Relaxed crystal structures

Rh2GeS5 (P-6m2), relaxed in r2SCAN+rVV10:
{"group": "P-6m2", "cell": {"a": 3.409, "c": 13.906}, "sites": [["Rh", "2g", 0, 0, 0.3887], ["Ge", "1a", 0, 0, 0], ["S", "1d", "1/3", "2/3", 0.5], ["S", "2h", "1/3", "2/3", 0.1085], ["S", "2i", "2/3", "1/3", 0.3027]]}

Rh2GeS5 (P-1), relaxed in r2SCAN+rVV10:
{"group": "P-1", "cell": {"a": 8.88, "b": 9.848, "c": 6.979, "alpha": 90.77, "beta": 100.87, "gamma": 105.86}, "sites": [["Rh", "2i", 0.3172, 0.7039, 0.4549], ["Rh", "2i", 0.3043, 0.7012, 0.9513], ["Rh", "2i", 0.1065, 0.3928, 0.6426], ["Rh", "2i", 0.1042, 0.9099, 0.1626], ["Ge", "2i", 0.2928, 0.0583, 0.7145], ["Ge", "2i", 0.2875, 0.3338, 0.1796], ["S", "2i", 0.0715, 0.1433, 0.1469], ["S", "2i", 0.1151, 0.676, 0.176], ["S", "2i", 0.3098, 0.4646, 0.9158], ["S", "2i", 0.3142, 0.9419, 0.9916], ["S", "2i", 0.0807, 0.1466, 0.6294], ["S", "2i", 0.1161, 0.6329, 0.6383], ["S", "2i", 0.311, 0.4609, 0.4666], ["S", "2i", 0.3142, 0.9456, 0.4396], ["S", "2i", 0.5, 0.2387, 0.2424], ["S", "2i", 0.5002, 0.2622, 0.7584]]}

Rh2GeS5 (P-1), relaxed in r2SCAN+rVV10:
{"group": "P-1", "cell": {"a": 8.88, "b": 6.022, "c": 6.213, "alpha": 88.11, "beta": 70.87, "gamma": 108.31}, "sites": [["Rh", "2i", 0.1105, 0.3105, 0.9818], ["Rh", "2i", 0.1122, 0.8032, 0.4908], ["Ge", "2i", 0.3794, 0.3638, 0.3803], ["S", "2i", 0.0042, 0.9482, 0.2444], ["S", "2i", 0.1695, 0.4827, 0.309], ["S", "2i", 0.1681, 0.6971, 0.8152], ["S", "2i", 0.3809, 0.3087, 0.7473], ["S", "2i", 0.3895, 0.0445, 0.2512]]}

Rh2GeS5 (P-1), relaxed in r2SCAN+rVV10:
{"group": "P-1", "cell": {"a": 40.441, "b": 6.026, "c": 6.105, "alpha": 89.89, "beta": 86.73, "gamma": 93.71}, "sites": [["Rh", "2i", 0.0225, 0.2611, 0.0243], ["Rh", "2i", 0.0224, 0.7588, 0.5242], ["Rh", "2i", 0.0829, 0.2855, 0.501], ["Rh", "2i", 0.0828, 0.7875, 0.0016], ["Rh", "2i", 0.1278, 0.3038, 0.9188], ["Rh", "2i", 0.1277, 0.807, 0.4196], ["Rh", "2i", 0.188, 0.3308, 0.3974], ["Rh", "2i", 0.1879, 0.8297, 0.8982], ["Rh", "2i", 0.2327, 0.36, 0.9476], ["Rh", "2i", 0.2325, 0.849, 0.4565], ["Ge", "2i", 0.2867, 0.3185, 0.4421], ["Ge", "2i", 0.3311, 0.4872, 0.9511], ["Ge", "2i", 0.3795, 0.0019, 0.919], ["Ge", "2i", 0.4254, 0.8791, 0.4007], ["Ge", "2i", 0.4716, 0.3948, 0.3902], ["S", "2i", 0, 0.953, 0.2498], ["S", "2i", 0.032, 0.4056, 0.3822], ["S", "2i", 0.0319, 0.6228, 0.8822], ["S", "2i", 0.0734, 0.1407, 0.8665], ["S", "2i", 0.0733, 0.924, 0.3665], ["S", "2i", 0.1052, 0.5928, 0.7106], ["S", "2i", 0.1053, 0.4992, 0.2098], ["S", "2i", 0.1374, 0.1677, 0.5537], ["S", "2i", 0.1373, 0.9508, 0.055], ["S", "2i", 0.1785, 0.4675, 0.0385], ["S", "2i", 0.1781, 0.6852, 0.5411], ["S", "2i", 0.2115, 0.0428, 0.1728], ["S", "2i", 0.2105, 0.1413, 0.6762], ["S", "2i", 0.2423, 0.5031, 0.3055], ["S", "2i", 0.2431, 0.7223, 0.8074], ["S", "2i", 0.2872, 0.9826, 0.3371], ["S", "2i", 0.2873, 0.2772, 0.8257], ["S", "2i", 0.3322, 0.5123, 0.3155], ["S", "2i", 0.3334, 0.8256, 0.8039], ["S", "2i", 0.3785, 0.0012, 0.2874], ["S", "2i", 0.3765, 0.3492, 0.7985], ["S", "2i", 0.4252, 0.5291, 0.2843], ["S", "2i", 0.428, 0.9102, 0.767], ["S", "2i", 0.472, 0.0507, 0.2587], ["S", "2i", 0.4806, 0.4407, 0.7459]]}

Rh2GeS5 (P-1), relaxed in r2SCAN+rVV10:
{"group": "P-1", "cell": {"a": 6.098, "b": 9.268, "c": 6.812, "alpha": 53.33, "beta": 72.11, "gamma": 70.85}, "sites": [["Rh", "2i", 0.7959, 0.3962, 0.0019], ["Rh", "2i", 0.5956, 0.8085, -0.0117], ["Ge", "2i", 0.9516, 0.8629, 0.3308], ["S", "2i", 0.3302, 0.8863, 0.2573], ["S", "2i", 0.105, 0.3066, 0.2309], ["S", "2i", 0.8849, 0.6802, 0.2489], ["S", "2i", 0.6718, 0.1168, 0.2586], ["S", "2i", 0.5012, 0.515, 0.2168]]}

Rh2GeS5 (Pnnm), relaxed in r2SCAN+rVV10:
{"group": "Pnnm", "cell": {"a": 8.531, "b": 7.936, "c": 8.424}, "sites": [["Rh", "8h", 0.2473, 0.2517, 0.2518], ["Ge", "4g", 0.1432, 0.3482, 0], ["S", "4g", 0.8611, 0.3541, 0], ["S", "8h", -0.0025, 0.1301, 0.3191], ["S", "8h", 0.3238, 0.0033, 0.1256]]}

Rh2GeS5 (C2), relaxed in r2SCAN+rVV10:
{"group": "I2", "cell": {"a": 80.309, "b": 6.02, "c": 6.103, "beta": 90.66}, "sites": [["Rh", "4c", 0.0112, 0.2471, 0.7843], ["Rh", "4c", 0.0113, 0.7448, 0.2847], ["Rh", "4c", 0.0416, 0.2459, 0.2887], ["Rh", "4c", 0.0415, 0.7481, 0.7896], ["Rh", "4c", 0.064, 0.2456, 0.7275], ["Rh", "4c", 0.0642, 0.7491, 0.2267], ["Rh", "4c", 0.0944, 0.2448, 0.2327], ["Rh", "4c", 0.0942, 0.7434, 0.7329], ["Rh", "4c", 0.1166, 0.252, 0.7989], ["Rh", "4c", 0.1169, 0.7404, 0.314], ["Ge", "4c", 0.1437, 0.2167, 0.3556], ["Ge", "4c", 0.1671, 0.7037, 0.3476], ["Ge", "4c", 0.19, 0.8466, 0.8444], ["Ge", "4c", 0.2144, 0.3451, 0.8389], ["Ge", "4c", 0.2382, 0.1988, 0.3402], ["S", "2a", 0, 0.9488, 0], ["S", "2b", 0, 0.043, 0.5], ["S", "4c", 0.0161, 0.3873, 0.1467], ["S", "4c", 0.016, 0.6047, 0.647], ["S", "4c", 0.0367, 0.105, 0.6495], ["S", "4c", 0.0368, 0.8879, 0.1505], ["S", "4c", 0.0529, 0.5442, 0.5082], ["S", "4c", 0.0528, 0.4502, 0.008], ["S", "4c", 0.069, 0.1053, 0.3665], ["S", "4c", 0.0688, 0.8884, 0.867], ["S", "4c", 0.0894, 0.3856, 0.8696], ["S", "4c", 0.0896, 0.6044, 0.3711], ["S", "4c", 0.1062, 0.9451, 0.0189], ["S", "4c", 0.1057, 0.0441, 0.5209], ["S", "4c", 0.1218, 0.3897, 0.1624], ["S", "4c", 0.1217, 0.6104, 0.6698], ["S", "4c", 0.144, 0.8722, 0.1994], ["S", "4c", 0.1447, 0.1908, 0.7068], ["S", "4c", 0.1662, 0.3657, 0.2054], ["S", "4c", 0.1668, 0.6921, 0.7144], ["S", "4c", 0.1902, 0.8503, 0.2148], ["S", "4c", 0.1907, 0.1943, 0.7185], ["S", "4c", 0.2146, 0.336, 0.2088], ["S", "4c", 0.2136, 0.6978, 0.7284], ["S", "4c", 0.2375, 0.8316, 0.2687], ["S", "4c", 0.2382, 0.2164, 0.7109]]}

Rh2GeS5 (C2/c), relaxed in r2SCAN+rVV10:
{"group": "C2/c", "cell": {"a": 10.952, "b": 17.64, "c": 6.072, "beta": 100.96}, "sites": [["Rh", "4e", 0, 0.9512, 0.25], ["Rh", "4e", 0, 0.3479, 0.25], ["Rh", "4e", 0, 0.5482, 0.25], ["Rh", "4e", 0, 0.7564, 0.25], ["Ge", "8f", 0.167, 0.1481, 0.3069], ["S", "8f", 0.1302, 0.9617, 0.6084], ["S", "8f", 0.1291, 0.1473, 0.6646], ["S", "8f", 0.1137, 0.348, 0.6208], ["S", "8f", 0.1103, 0.5502, 0.6279], ["S", "8f", 0.1251, 0.744, 0.6104]]}

Rh2GeS5 (P-1), relaxed in r2SCAN+rVV10:
{"group": "P-1", "cell": {"a": 7.053, "b": 15.301, "c": 6.786, "alpha": 53.04, "beta": 89.85, "gamma": 83.18}, "sites": [["Rh", "1a", 0, 0, 0], ["Rh", "1d", 0.5, 0, 0], ["Rh", "2i", 0.6994, 0.2007, 0.0072], ["Rh", "2i", 0.4048, 0.3963, 0.0086], ["Rh", "2i", 0.8958, 0.3982, -0.0014], ["Ge", "2i", 0.2195, 0.1174, 0.3149], ["Ge", "2i", 0.8221, 0.7068, 0.3344], ["S", "2i", 0.2512, 0.9886, 0.2478], ["S", "2i", 0.7503, 0.0015, 0.234], ["S", "2i", 0.4738, 0.2004, 0.2635], ["S", "2i", 0.9217, 0.2056, 0.258], ["S", "2i", 0.6468, 0.4099, 0.2209], ["S", "2i", 0.1488, 0.4059, 0.2307], ["S", "2i", 0.8495, 0.5863, 0.2502], ["S", "2i", 0.351, 0.6073, 0.2193], ["S", "2i", 0.0723, 0.8025, 0.2488], ["S", "2i", 0.524, 0.8032, 0.249]]}

Rh2GeS5 (C2), relaxed in r2SCAN+rVV10:
{"group": "C2", "cell": {"a": 10.332, "b": 5.948, "c": 50.255, "beta": 86.42}, "sites": [["Rh", "4c", 0.9904, 0.0015, 0.0314], ["Rh", "4c", 0.3269, 0.0016, 0.021], ["Rh", "4c", 0.3077, 0.0016, 0.0839], ["Rh", "4c", 0.6442, 0.0015, 0.0734], ["Rh", "4c", 0.6249, 0.0015, 0.1363], ["Rh", "4c", 0.9615, 0.0016, 0.1257], ["Rh", "4c", 0.9423, 0.0019, 0.1886], ["Rh", "4c", 0.2788, 0.0016, 0.1777], ["Rh", "4c", 0.2603, 0, 0.2389], ["Rh", "4c", 0.5954, 0.0009, 0.2327], ["Ge", "4c", 0.9163, -0.0025, 0.2725], ["Ge", "4c", 0.8838, 0.8301, 0.3471], ["Ge", "4c", 0.2089, 0.8272, 0.3694], ["Ge", "4c", 0.2559, 0.9174, 0.4407], ["Ge", "4c", 0.5828, 0.9197, 0.4644], ["S", "2a", 0, 0.3025, 0], ["S", "4c", 0.1503, 0.8514, 0], ["S", "4c", 0.3173, 0.7006, 0.0524], ["S", "4c", 0.4675, 0.1517, 0.0524], ["S", "4c", 0.167, 0.1516, 0.0524], ["S", "4c", 0.6345, 0.3022, 0.1048], ["S", "4c", 0.7847, 0.8517, 0.1048], ["S", "4c", 0.4845, 0.8514, 0.1048], ["S", "4c", 0.9512, 0.7008, 0.1572], ["S", "4c", 0.1024, 0.1505, 0.1572], ["S", "4c", 0.8021, 0.1527, 0.1572], ["S", "4c", 0.2664, 0.3087, 0.2097], ["S", "4c", 0.424, 0.8525, 0.2095], ["S", "4c", 0.1177, 0.8439, 0.2095], ["S", "4c", 0.6008, 0.7007, 0.2637], ["S", "4c", 0.7272, 0.171, 0.2641], ["S", "4c", 0.4278, 0.1248, 0.2652], ["S", "4c", 0.9128, 0.0881, 0.3157], ["S", "4c", 0.0492, 0.61, 0.3558], ["S", "4c", 0.7331, 0.5848, 0.3366], ["S", "4c", 0.8553, 0.0753, 0.381], ["S", "4c", 0.1535, 1.0314, 0.4055], ["S", "4c", 0.462, 0.0164, 0.4308], ["S", "4c", 0.2776, 0.5598, 0.4519], ["S", "4c", 0.135, 0.0691, 0.4748], ["S", "2b", 0, 0.6046, 0.5]]}

Rh2GeS5 (C2), relaxed in r2SCAN+rVV10:
{"group": "C2", "cell": {"a": 10.394, "b": 5.946, "c": 20.269, "beta": 81.2}, "sites": [["Rh", "4c", 0.9764, 0.0015, 0.0786], ["Rh", "4c", 0.3178, 0.001, 0.0511], ["Rh", "4c", 0.272, -0.0006, 0.204], ["Rh", "4c", 0.61, 0.0005, 0.1881], ["Ge", "4c", 0.9132, 0.9971, 0.2874], ["Ge", "4c", 0.8419, 0.8331, 0.4741], ["S", "2a", 0, 0.6999, 0], ["S", "4c", 0.1498, 0.1505, 0.0001], ["S", "4c", 0.2912, 0.3082, 0.1308], ["S", "4c", 0.4484, 0.8525, 0.1306], ["S", "4c", 0.1428, 0.8442, 0.1304], ["S", "4c", 0.6011, 0.6998, 0.2656], ["S", "4c", 0.7279, 0.1692, 0.2668], ["S", "4c", 0.4283, 0.1241, 0.2691], ["S", "4c", 0.8929, 0.0886, 0.3954], ["S", "4c", 0.7031, 0.5855, 0.4421], ["S", "2b", 0, 0.6134, 0.5]]}

Rh2GeS5 (P-1), relaxed in r2SCAN:
{"group": "P-1", "cell": {"a": 6.118, "b": 9.298, "c": 6.851, "alpha": 53.45, "beta": 72.15, "gamma": 70.85}, "sites": [["Rh", "2i", 0.7957, 0.396, 0.0021], ["Rh", "2i", 0.5955, 0.8089, -0.0126], ["Ge", "2i", 0.9514, 0.8627, 0.3313], ["S", "2i", 0.3299, 0.8867, 0.2553], ["S", "2i", 0.1052, 0.3069, 0.2308], ["S", "2i", 0.8853, 0.682, 0.2462], ["S", "2i", 0.6723, 0.1171, 0.2576], ["S", "2i", 0.5016, 0.5167, 0.2131]]}

Rh2GeS5 (P2/m), relaxed in r2SCAN+rVV10:
{"group": "P2/m", "cell": {"a": 7.269, "b": 3.486, "c": 11.877, "beta": 103.35}, "sites": [["Rh", "2m", 0.2448, 0, 0.3493], ["Rh", "2n", 0.2467, 0.5, 0.6542], ["Ge", "2m", 0.3372, 0, 0.1645], ["S", "2m", 0.1502, 0, 0.525], ["S", "2m", 0.337, 0, 0.7918], ["S", "2n", 0.0296, 0.5, 0.2713], ["S", "2n", 0.261, 0.5, 0.044], ["S", "2n", 0.4592, 0.5, 0.4028]]}
